Relaxed structures: P4/nmm NdOCl(001) on I4/mmm Bi2O2Se(103)

4 cells of NdOCl(001) on 2 of Bi2O2Se(103), with [100] along [010]; the film is strained by +4.7% and −3.6% in the plane and −0.3% along its normal. The learned potential PET-MAD placed the film on the substrate, for up to three pairs of terminations. DFT then relaxed up to 6 Å on each side of the interface, with the rest of the substrate held and the rest of the film rigid, and the same atoms of each slab alone.

The interface (32 Bi, 24 Cl, 24 Nd, 56 O and 16 Se atoms), relaxed in r2SCAN+rVV10:
152
Lattice="3.8845 0 0 0 16.8887 0 0 0 56" pbc="T T F"
O 1.914 6.685 7.089
O 3.856 15.13 7.089
Bi 1.919 4.446 7.619
Bi 3.861 12.89 7.619
Se 3.872 1.992 7.883
Bi 3.804 7.522 7.923
Se 1.93 10.436 7.883
Bi 1.862 15.966 7.923
O 3.864 5.377 8.428
O 1.922 13.822 8.428
O 1.933 4.138 9.813
O 3.875 12.583 9.813
Bi 1.938 1.848 10.217
Bi 3.88 10.293 10.217
Se 1.968 7.634 10.447
Se 0.026 16.078 10.447
Bi 3.873 4.982 10.767
Bi 1.931 13.427 10.767
O 3.877 2.798 11.235
O 1.934 11.242 11.235
O 1.942 1.405 12.599
O 0 9.85 12.599
Bi 0 7.597 13.134
Bi 1.942 16.041 13.134
Se 1.942 4.957 13.301
Se 0 13.402 13.301
Bi 0 2.318 13.469
Bi 1.942 10.763 13.469
O 0 0.065 14.004
O 1.942 8.509 14.004
O 0 7.169 15.41
O 1.942 15.614 15.41
Bi 0 4.916 15.946
Bi 1.942 13.361 15.946
Se 1.942 2.277 16.113
Se 0 10.721 16.113
Bi 1.942 8.082 16.28
Bi 0 16.527 16.28
O 1.942 5.829 16.816
O 0 14.274 16.816
O 0 4.489 18.222
O 1.942 12.933 18.222
Bi 0 2.236 18.757
Bi 1.942 10.68 18.757
Se 0 8.041 18.925
Se 1.942 16.485 18.925
Bi 1.942 5.402 19.092
Bi 0 13.846 19.092
O 1.942 3.149 19.628
O 0 11.593 19.628
O 0 1.809 21.033
O 1.942 10.253 21.033
Bi 1.942 8 21.569
Bi 0 16.444 21.569
Se 0 5.361 21.736
Se 1.942 13.805 21.736
Bi 1.942 2.721 21.904
Bi 0 11.166 21.904
O 1.942 0.469 22.439
O 0 8.913 22.439
O 2.027 7.539 23.802
O 3.8 15.983 23.802
Bi 2.159 5.333 24.342
Bi 3.666 13.778 24.34
Se 0.035 2.676 24.696
Se 1.906 11.12 24.694
Bi 1.776 0.06 24.773
Bi 0.167 8.504 24.772
O 0.174 6.193 25.213
O 1.766 14.638 25.213
O 2.221 4.889 26.661
O 3.604 13.334 26.66
Se 2.057 8.267 27.165
Se 3.769 16.711 27.164
Bi 2.551 2.803 27.363
Bi 0.315 5.95 27.419
Bi 3.275 11.247 27.361
Bi 1.625 14.393 27.418
O 0.394 3.613 28.408
O 1.546 12.058 28.404
Cl 2.699 1.449 30.033
Cl 2.636 5.873 29.982
Cl 3.12 9.896 30.033
Cl 3.184 14.316 29.983
Nd 0.852 3.64 31.196
Nd 1.083 12.085 31.199
Nd 0.976 7.911 31.377
Nd 0.959 16.355 31.377
O 2.829 3.665 32.44
O 0.903 5.762 32.431
O 2.989 12.11 32.441
O 1.031 14.206 32.431
O 0.901 1.577 32.467
O 1.033 10.021 32.468
O 2.913 7.894 32.569
O 2.905 16.338 32.569
Nd 2.857 5.745 33.644
Nd 2.962 14.19 33.645
Nd 2.854 1.591 33.672
Nd 2.964 10.035 33.672
Cl 0.967 3.672 34.988
Cl 0.967 7.894 34.988
Cl 0.967 12.116 34.988
Cl 0.967 16.338 34.988
Cl 2.909 1.561 36.705
Cl 2.909 5.783 36.705
Cl 2.909 10.005 36.705
Cl 2.909 14.227 36.705
Nd 0.967 3.673 38.037
Nd 0.967 7.895 38.037
Nd 0.967 12.117 38.037
Nd 0.967 16.339 38.037
O 0.967 1.561 39.183
O 0.967 5.784 39.183
O 0.967 10.006 39.183
O 0.967 14.228 39.183
O 2.909 3.672 39.252
O 2.909 7.895 39.252
O 2.909 12.117 39.252
O 2.909 16.339 39.252
Nd 2.909 1.561 40.399
Nd 2.909 5.784 40.399
Nd 2.909 10.006 40.399
Nd 2.909 14.228 40.399
Cl 0.967 3.672 41.73
Cl 0.967 7.894 41.73
Cl 0.967 12.116 41.73
Cl 0.967 16.338 41.73
Cl 2.909 1.561 43.447
Cl 2.909 5.783 43.447
Cl 2.909 10.005 43.447
Cl 2.909 14.227 43.447
Nd 0.969 3.674 44.834
Nd 0.969 7.896 44.834
Nd 0.969 12.119 44.834
Nd 0.969 16.341 44.834
O 0.971 1.562 46.048
O 0.971 5.784 46.048
O 0.971 10.006 46.048
O 0.971 14.228 46.048
O 2.913 3.674 46.09
O 2.913 7.896 46.09
O 2.913 12.118 46.09
O 2.913 16.34 46.09
Nd 2.911 1.56 47.309
Nd 2.911 5.782 47.309
Nd 2.911 10.004 47.309
Nd 2.911 14.227 47.309
Cl 0.965 3.672 48.738
Cl 0.965 7.894 48.738
Cl 0.965 12.116 48.738
Cl 0.965 16.338 48.738

The strained slab of P4/nmm NdOCl(001) alone (24 Cl, 24 Nd and 24 O atoms), relaxed in r2SCAN+rVV10:
72
Lattice="3.8845 0 0 0 16.8887 0 0 0 33.6" pbc="T T F"
Cl 2.903 1.564 7.458
Cl 2.903 5.786 7.458
Cl 2.903 10.009 7.458
Cl 2.903 14.231 7.458
Nd 0.961 3.676 8.872
Nd 0.961 7.899 8.872
Nd 0.961 12.121 8.872
Nd 0.961 16.343 8.872
O 0.961 1.565 10.022
O 0.961 5.787 10.022
O 0.961 10.009 10.022
O 0.961 14.232 10.022
O 2.903 3.676 10.085
O 2.903 7.899 10.085
O 2.903 12.121 10.085
O 2.903 16.343 10.085
Nd 2.903 1.565 11.236
Nd 2.903 5.787 11.236
Nd 2.903 10.009 11.236
Nd 2.903 14.232 11.236
Cl 0.961 3.676 12.57
Cl 0.961 7.898 12.57
Cl 0.961 12.12 12.57
Cl 0.961 16.342 12.57
Cl 2.903 1.565 14.287
Cl 2.903 5.787 14.287
Cl 2.903 10.009 14.287
Cl 2.903 14.231 14.287
Nd 0.961 3.677 15.618
Nd 0.961 7.899 15.618
Nd 0.961 12.121 15.618
Nd 0.961 16.343 15.618
O 0.961 1.565 16.765
O 2.903 3.676 16.834
O 0.961 5.788 16.765
O 2.903 7.899 16.834
O 0.961 10.01 16.765
O 2.903 12.121 16.834
O 0.961 14.232 16.765
O 2.903 16.343 16.834
Nd 2.903 1.565 17.98
Nd 2.903 5.788 17.98
Nd 2.903 10.01 17.98
Nd 2.903 14.232 17.98
Cl 0.961 3.676 19.312
Cl 0.961 7.898 19.312
Cl 0.961 12.12 19.312
Cl 0.961 16.342 19.312
Cl 2.903 1.565 21.029
Cl 2.903 5.787 21.029
Cl 2.903 10.009 21.029
Cl 2.903 14.231 21.029
Nd 0.963 3.678 22.416
Nd 0.963 7.9 22.416
Nd 0.963 12.123 22.416
Nd 0.963 16.345 22.416
O 0.964 1.566 23.63
O 0.964 5.788 23.63
O 0.964 10.01 23.63
O 0.964 14.232 23.63
O 2.907 3.678 23.672
O 2.907 7.9 23.672
O 2.907 12.122 23.672
O 2.907 16.344 23.672
Nd 2.905 1.564 24.891
Nd 2.905 5.786 24.891
Nd 2.905 10.008 24.891
Nd 2.905 14.231 24.891
Cl 0.959 3.676 26.32
Cl 0.959 7.898 26.32
Cl 0.959 12.12 26.32
Cl 0.959 16.342 26.32
